Relaxed structures: I41/amd YPO4(100) on I41/amd HfSiO4(100)

1 cell of YPO4(100) on 1 of HfSiO4(100), with [001] along [001]; the film is strained by −1.0% and −4.4% in the plane and +1.1% along its normal. The learned potential PET-MAD placed the film on the substrate, for up to three pairs of terminations. DFT then relaxed up to 6 Å on each side of the interface, with the rest of the substrate held and the rest of the film rigid, and the same atoms of each slab alone.

The interface (12 Hf, 96 O, 12 P, 12 Si and 12 Y atoms), relaxed in r2SCAN+rVV10:
144
Lattice="5.9625 0 0 0 6.557 0 0 0 53.76" pbc="T T F"
O 5.711 0.001 7.114
O 4.722 3.277 7.114
O 3.362 1.182 8.167
O 1.109 2.094 8.165
Si 5.926 3.277 8.17
O 1.108 4.462 8.164
O 3.361 5.371 8.165
Si 4.507 6.555 8.171
Hf 3.05 3.277 8.348
Hf 1.419 6.556 8.347
O 4.947 3.279 9.52
O 5.487 6.555 9.519
O 2.587 3.279 10.367
O 1.883 6.555 10.367
Hf 5.941 0 11.57
O 4.043 1.214 11.582
O 0.427 2.063 11.583
Si 1.5 3.277 11.579
Hf 4.493 3.279 11.57
O 0.428 4.492 11.583
O 4.044 5.342 11.582
Si 2.972 6.556 11.579
O 1.904 0 12.794
O 2.567 3.279 12.794
O 5.549 0 13.646
O 4.886 3.279 13.646
Hf 1.491 0 14.859
Si 4.472 0 14.859
O 3.395 1.213 14.859
O 1.077 2.065 14.859
Si 0 3.279 14.859
Hf 2.981 3.279 14.859
O 1.077 4.492 14.859
O 3.395 5.344 14.859
O 5.549 0 16.073
O 4.886 3.279 16.073
O 1.904 0 16.924
O 2.567 3.279 16.924
Hf 0 0 18.138
Si 2.981 0 18.138
O 4.058 1.213 18.138
O 0.414 2.065 18.138
Si 1.491 3.279 18.138
Hf 4.472 3.279 18.138
O 0.414 4.492 18.138
O 4.058 5.344 18.138
O 1.904 0 19.351
O 2.567 3.279 19.351
O 5.549 0 20.203
O 4.886 3.279 20.203
Hf 1.494 0.001 21.416
Si 4.476 0.001 21.419
O 3.403 1.215 21.415
O 1.069 2.065 21.415
Hf 2.978 3.279 21.416
Si 5.959 3.279 21.419
O 1.07 4.493 21.415
O 3.403 5.344 21.415
O 5.547 0.001 22.64
O 4.887 3.28 22.64
O 1.913 0.002 23.469
O 2.559 3.281 23.469
Si 2.968 0.003 24.703
Hf 5.958 0.003 24.702
O 4.058 1.213 24.708
O 0.415 2.071 24.708
Si 1.504 3.281 24.703
Hf 4.477 3.281 24.702
O 0.415 4.491 24.709
O 4.058 5.349 24.709
O 1.869 0.004 25.885
O 2.604 3.281 25.885
O 5.426 0.006 26.839
O 5.009 3.282 26.839
Y 1.514 0.005 28.086
P 4.506 0.005 28.068
O 3.538 1.184 28.071
O 0.935 2.105 28.072
Y 2.959 3.284 28.085
P 5.93 3.284 28.068
O 0.935 4.463 28.068
O 3.538 5.383 28.069
O 5.435 0.005 29.281
O 5.001 3.285 29.281
O 2.025 0.008 30.341
O 2.449 3.288 30.341
P 2.95 0.008 31.556
Y 5.942 0.009 31.552
O 3.925 1.187 31.553
O 0.548 2.109 31.554
P 1.524 3.288 31.556
Y 4.494 3.287 31.552
O 0.547 4.465 31.552
O 3.926 5.388 31.553
O 2.028 0.007 32.774
O 2.446 3.29 32.774
O 5.428 0.009 33.809
O 5.009 3.288 33.81
Y 1.511 0.009 35.026
P 4.505 0.01 35.026
O 3.532 1.186 35.025
O 0.942 2.111 35.025
Y 2.963 3.288 35.026
P 5.931 3.288 35.026
O 0.941 4.466 35.027
O 3.532 5.39 35.027
O 5.427 0.011 36.242
O 5.009 3.286 36.242
O 2.027 0.01 37.278
O 2.446 3.287 37.278
P 2.95 0.009 38.494
Y 5.944 0.01 38.494
O 3.922 1.187 38.495
O 0.551 2.111 38.495
P 1.524 3.288 38.494
Y 4.492 3.288 38.494
O 0.551 4.465 38.494
O 3.923 5.389 38.493
O 2.028 0.007 39.711
O 2.446 3.29 39.711
O 5.428 0.009 40.746
O 5.009 3.288 40.746
Y 1.528 0.01 41.976
P 4.511 0.01 41.964
O 3.54 1.189 41.96
O 0.934 2.109 41.961
Y 2.945 3.289 41.975
P 5.925 3.287 41.965
O 0.932 4.468 41.966
O 3.541 5.388 41.966
O 5.442 0.014 43.178
O 4.993 3.284 43.178
O 2.108 0.013 44.214
O 2.366 3.285 44.215
Y 0.052 0.01 45.374
Y 4.418 3.288 45.375
P 2.954 0.01 45.52
O 3.976 1.169 45.539
O 0.495 2.13 45.538
P 1.518 3.288 45.518
O 0.495 4.447 45.531
O 3.977 5.408 45.531
O 1.966 0.006 46.648
O 2.505 3.291 46.646

The strained slab of I41/amd YPO4(100) alone (48 O, 12 P and 12 Y atoms), relaxed in r2SCAN+rVV10:
72
Lattice="5.9625 0 0 0 6.557 0 0 0 33.6" pbc="T T F"
O 5.487 0.013 6.912
O 4.949 3.288 6.912
P 4.498 0.011 8.04
O 3.476 1.171 8.023
O 0.998 2.131 8.023
P 5.938 3.29 8.04
O 0.998 4.449 8.021
O 3.475 5.409 8.021
Y 1.438 0.011 8.183
Y 3.036 3.29 8.183
O 5.345 0.011 9.345
O 5.092 3.29 9.346
O 2.01 0.011 10.38
O 2.464 3.29 10.38
P 2.943 0.01 11.595
Y 5.925 0.011 11.586
O 3.913 1.192 11.593
O 0.561 2.108 11.593
P 1.531 3.29 11.595
Y 4.512 3.289 11.587
O 0.56 4.471 11.592
O 3.915 5.387 11.591
O 2.028 0.009 12.814
O 2.446 3.291 12.813
O 5.428 0.01 13.849
O 5.009 3.29 13.849
Y 1.511 0.011 15.065
P 4.506 0.011 15.065
O 3.533 1.188 15.065
O 0.942 2.112 15.065
Y 2.963 3.29 15.065
P 5.931 3.289 15.065
O 0.941 4.467 15.066
O 3.533 5.391 15.066
O 5.428 0.013 16.282
O 5.009 3.287 16.282
O 2.028 0.011 17.317
O 2.447 3.289 17.317
P 2.95 0.011 18.534
Y 5.945 0.011 18.534
O 3.923 1.189 18.534
O 0.551 2.113 18.534
P 1.525 3.29 18.533
Y 4.492 3.289 18.533
O 0.551 4.466 18.533
O 3.924 5.391 18.533
O 2.028 0.009 19.75
O 2.446 3.291 19.75
O 5.428 0.01 20.785
O 5.009 3.29 20.786
Y 1.528 0.011 22.015
P 4.512 0.012 22.003
O 3.54 1.19 21.999
O 0.934 2.111 22.001
Y 2.946 3.29 22.015
P 5.925 3.289 22.004
O 0.932 4.469 22.006
O 3.541 5.389 22.005
O 5.442 0.015 23.217
O 4.993 3.285 23.217
O 2.109 0.014 24.254
O 2.366 3.287 24.254
Y 0.053 0.012 25.413
Y 4.419 3.289 25.415
P 2.954 0.011 25.559
O 3.977 1.17 25.579
O 0.496 2.131 25.577
P 1.518 3.29 25.557
O 0.496 4.448 25.57
O 3.978 5.41 25.57
O 1.966 0.007 26.687
O 2.505 3.292 26.685
